Relaxed structures: Al(111) on BeAl2O4(100) (olivine structure)

The metal film is strained to fit the substrate, and the learned potential PET-MAD placed it. DFT then relaxed the substrate's upper half and the film's two nearest planes, with the rest of the film rigid.

The substrate's slab alone (32 Al, 16 Be and 64 O atoms), relaxed in r2SCAN+rVV10:
112
Lattice="-5.464 0 0 0 -17.6619 0 0 0 28.493" pbc="T T F"
O -2.651 -14.331 5.5
O -0.084 -14.332 5.5
Al -4.099 -13.517 5.519
O -2.651 -9.916 5.5
O -0.084 -9.916 5.5
Al -4.099 -9.101 5.519
O -2.651 -5.5 5.5
O -0.084 -5.501 5.5
Al -4.099 -4.686 5.519
O -2.651 -1.085 5.5
O -0.084 -1.085 5.5
Al -4.099 -0.271 5.519
Be -1.367 -13.578 6.069
Be -1.367 -9.162 6.069
Be -1.367 -4.747 6.069
Be -1.367 -0.331 6.069
O -1.367 -16.492 6.333
O -1.367 -12.077 6.333
O -1.367 -7.661 6.333
O -1.367 -3.246 6.333
O -4.099 -16.512 6.449
O -4.099 -12.097 6.449
O -4.099 -7.681 6.449
O -4.099 -3.266 6.449
Al -2.664 -15.483 7.04
Al -0.07 -15.483 7.04
Al -2.664 -11.068 7.04
Al -0.07 -11.068 7.04
Al -2.664 -6.652 7.04
Al -0.07 -6.652 7.04
Al -2.664 -2.237 7.04
Al -0.07 -2.237 7.04
O -1.367 -14.34 7.7
O -1.367 -9.924 7.7
O -1.367 -5.509 7.7
O -1.367 -1.093 7.7
O -4.099 -14.484 7.851
O -4.099 -10.069 7.851
O -4.099 -5.653 7.851
O -4.099 -1.238 7.851
Be -4.099 -17.36 8.078
Be -4.099 -12.945 8.078
Be -4.099 -8.529 8.078
Be -4.099 -4.114 8.078
O -5.369 -16.573 8.639
O -2.829 -16.573 8.639
O -5.369 -12.158 8.639
O -2.829 -12.158 8.639
O -5.369 -7.742 8.639
O -2.829 -7.742 8.639
O -5.369 -3.327 8.639
O -2.829 -3.327 8.639
Al -1.366 -17.638 9.202
Al -1.366 -13.223 9.202
Al -1.366 -8.807 9.202
Al -1.366 -4.392 9.202
Al -4.099 -15.436 9.655
Al -4.099 -11.02 9.655
Al -4.099 -6.605 9.655
Al -4.099 -2.189 9.655
O -2.637 -14.367 10.2
O -0.097 -14.367 10.2
O -2.637 -9.952 10.2
O -0.097 -9.952 10.2
O -2.637 -5.537 10.2
O -0.097 -5.537 10.2
O -2.637 -1.121 10.2
O -0.097 -1.121 10.2
Be -1.367 -15.155 10.757
Be -1.367 -10.74 10.757
Be -1.367 -6.324 10.757
Be -1.367 -1.909 10.757
O -1.367 -16.694 10.988
O -1.367 -12.278 10.988
O -1.367 -7.863 10.988
O -1.367 -3.447 10.988
O -4.099 -16.553 11.142
O -4.099 -12.137 11.142
O -4.099 -7.722 11.142
O -4.099 -3.306 11.142
Al -5.397 -13.279 11.8
Al -2.801 -13.279 11.8
Al -5.397 -8.864 11.8
Al -2.801 -8.864 11.8
Al -5.397 -4.448 11.8
Al -2.801 -4.448 11.8
Al -5.397 -0.033 11.8
Al -2.801 -0.033 11.8
O -1.367 -14.307 12.393
O -1.367 -9.891 12.393
O -1.367 -5.476 12.393
O -1.367 -1.06 12.393
O -4.099 -14.289 12.506
O -4.099 -9.873 12.506
O -4.099 -5.458 12.506
O -4.099 -1.042 12.506
Be -4.099 -15.789 12.776
Be -4.099 -11.373 12.776
Be -4.099 -6.958 12.776
Be -4.099 -2.543 12.776
O -5.383 -16.543 13.341
O -2.815 -16.543 13.341
Al -1.367 -15.729 13.319
O -5.383 -12.127 13.341
O -2.815 -12.127 13.341
Al -1.367 -11.313 13.319
O -5.383 -7.712 13.341
O -2.815 -7.712 13.341
Al -1.367 -6.898 13.319
O -5.383 -3.296 13.341
O -2.815 -3.296 13.341
Al -1.367 -2.482 13.319

The strained film alone (56 Al atoms), relaxed in r2SCAN+rVV10:
56
Lattice="-5.464 0 0 0 -17.6619 0 0 0 28.493" pbc="T T F"
Al -4.448 -15.922 15.591
Al -1.716 -15.922 15.591
Al -2.887 -13.399 15.591
Al -0.155 -13.399 15.591
Al -4.057 -10.876 15.591
Al -1.326 -10.876 15.591
Al -5.228 -8.353 15.591
Al -2.496 -8.353 15.591
Al -3.667 -5.83 15.591
Al -0.935 -5.83 15.591
Al -4.838 -3.307 15.591
Al -2.106 -3.307 15.591
Al -3.277 -0.784 15.591
Al -0.545 -0.784 15.591
Al -3.079 -16.837 17.91
Al -0.347 -16.837 17.91
Al -4.25 -14.314 17.91
Al -1.518 -14.314 17.91
Al -5.421 -11.791 17.91
Al -2.689 -11.791 17.91
Al -3.86 -9.268 17.91
Al -1.128 -9.268 17.91
Al -5.03 -6.745 17.91
Al -2.298 -6.745 17.91
Al -3.469 -4.222 17.91
Al -0.737 -4.222 17.91
Al -4.64 -1.698 17.91
Al -1.908 -1.699 17.91
Al -2.897 -15.187 20.186
Al -0.165 -15.187 20.186
Al -4.068 -12.664 20.186
Al -1.336 -12.664 20.186
Al -5.238 -10.141 20.186
Al -2.506 -10.141 20.186
Al -3.677 -7.618 20.186
Al -0.945 -7.618 20.186
Al -4.848 -5.095 20.186
Al -2.116 -5.095 20.186
Al -3.287 -2.572 20.186
Al -0.555 -2.572 20.186
Al -4.458 -0.048 20.186
Al -1.726 -0.048 20.186
Al -4.328 -16.028 22.489
Al -1.596 -16.028 22.489
Al -2.767 -13.505 22.489
Al -0.035 -13.505 22.489
Al -3.937 -10.982 22.489
Al -1.205 -10.982 22.489
Al -5.108 -8.459 22.489
Al -2.376 -8.459 22.489
Al -3.547 -5.936 22.489
Al -0.815 -5.936 22.489
Al -4.718 -3.413 22.489
Al -1.986 -3.413 22.489
Al -3.157 -0.889 22.489
Al -0.425 -0.889 22.489
